Relaxed point defects in Y6ZrMg22 (R3m)

Each is one defect in a periodic cell, named by the atoms that it adds and removes. Nearby atoms may have rearranged, and its site needn't be the most stable one. Unless it was free, the lattice is the bulk crystal's, which may come from another functional.

One interstitial H atom (HMg44Y12Zr2, net moment 3.6 μB), relaxed in r2SCAN with the lattice free:
59
Lattice="-10.0989 0 0 5.0494 8.7459 0 -20.1977 11.6612 -16.3955" pbc="T T T"
Mg -25.247 11.656 -16.379
Mg -22.719 16.035 -16.379
Mg -17.676 16.035 -16.379
Mg -20.197 17.49 -15.195
Mg -23.613 13.632 -15.004
Mg -16.782 13.632 -15.004
Mg -15.148 16.462 -15.004
Y -22.086 10.569 -14.79
Y -18.308 10.569 -14.79
Y -20.197 13.841 -14.79
Mg -15.148 11.524 -13.271
Mg -17.79 16.1 -13.271
Mg -12.506 16.1 -13.271
Mg -15.148 14.575 -12.361
Zr -20.197 11.66 -12.255
Mg -17.648 13.131 -12.277
Mg -12.647 13.131 -12.277
Mg -15.148 17.462 -12.277
Mg -15.148 8.744 -12.243
Mg -22.805 10.154 -11.339
Mg -17.589 10.154 -11.339
Mg -20.197 14.671 -11.339
Y -18.227 6.967 -9.785
Y -12.068 6.967 -9.785
Y -15.148 12.3 -9.785
Mg -10.098 9.794 -9.581
Mg -11.714 12.593 -9.581
Mg -8.482 12.593 -9.581
Mg -15.148 8.744 -9.337
Mg -15.148 5.821 -8.181
Mg -12.616 10.206 -8.181
Mg -7.581 10.206 -8.181
Mg -10.098 11.66 -7
Mg -16.787 7.798 -6.814
Mg -13.509 7.798 -6.814
Mg -15.148 10.637 -6.814
Y -11.985 4.74 -6.609
Y -8.211 4.74 -6.609
Y -10.098 8.008 -6.609
H -10.098 5.829 -6.065
Mg -15.148 5.691 -5.078
Mg -12.504 10.271 -5.078
Mg -7.693 10.271 -5.078
Mg -5.049 8.744 -4.158
Mg -7.551 7.3 -4.077
Mg -2.546 7.3 -4.077
Mg -5.049 11.634 -4.077
Mg -5.049 2.914 -4.045
Zr -10.098 5.829 -4.042
Mg -12.702 4.326 -3.146
Mg -7.495 4.326 -3.146
Mg -10.098 8.836 -3.146
Y -8.132 1.134 -1.58
Y -1.966 1.134 -1.58
Y -5.049 6.473 -1.58
Mg 0.001 3.959 -1.376
Mg -1.619 6.764 -1.376
Mg 1.62 6.764 -1.376
Mg -5.049 2.914 -1.144
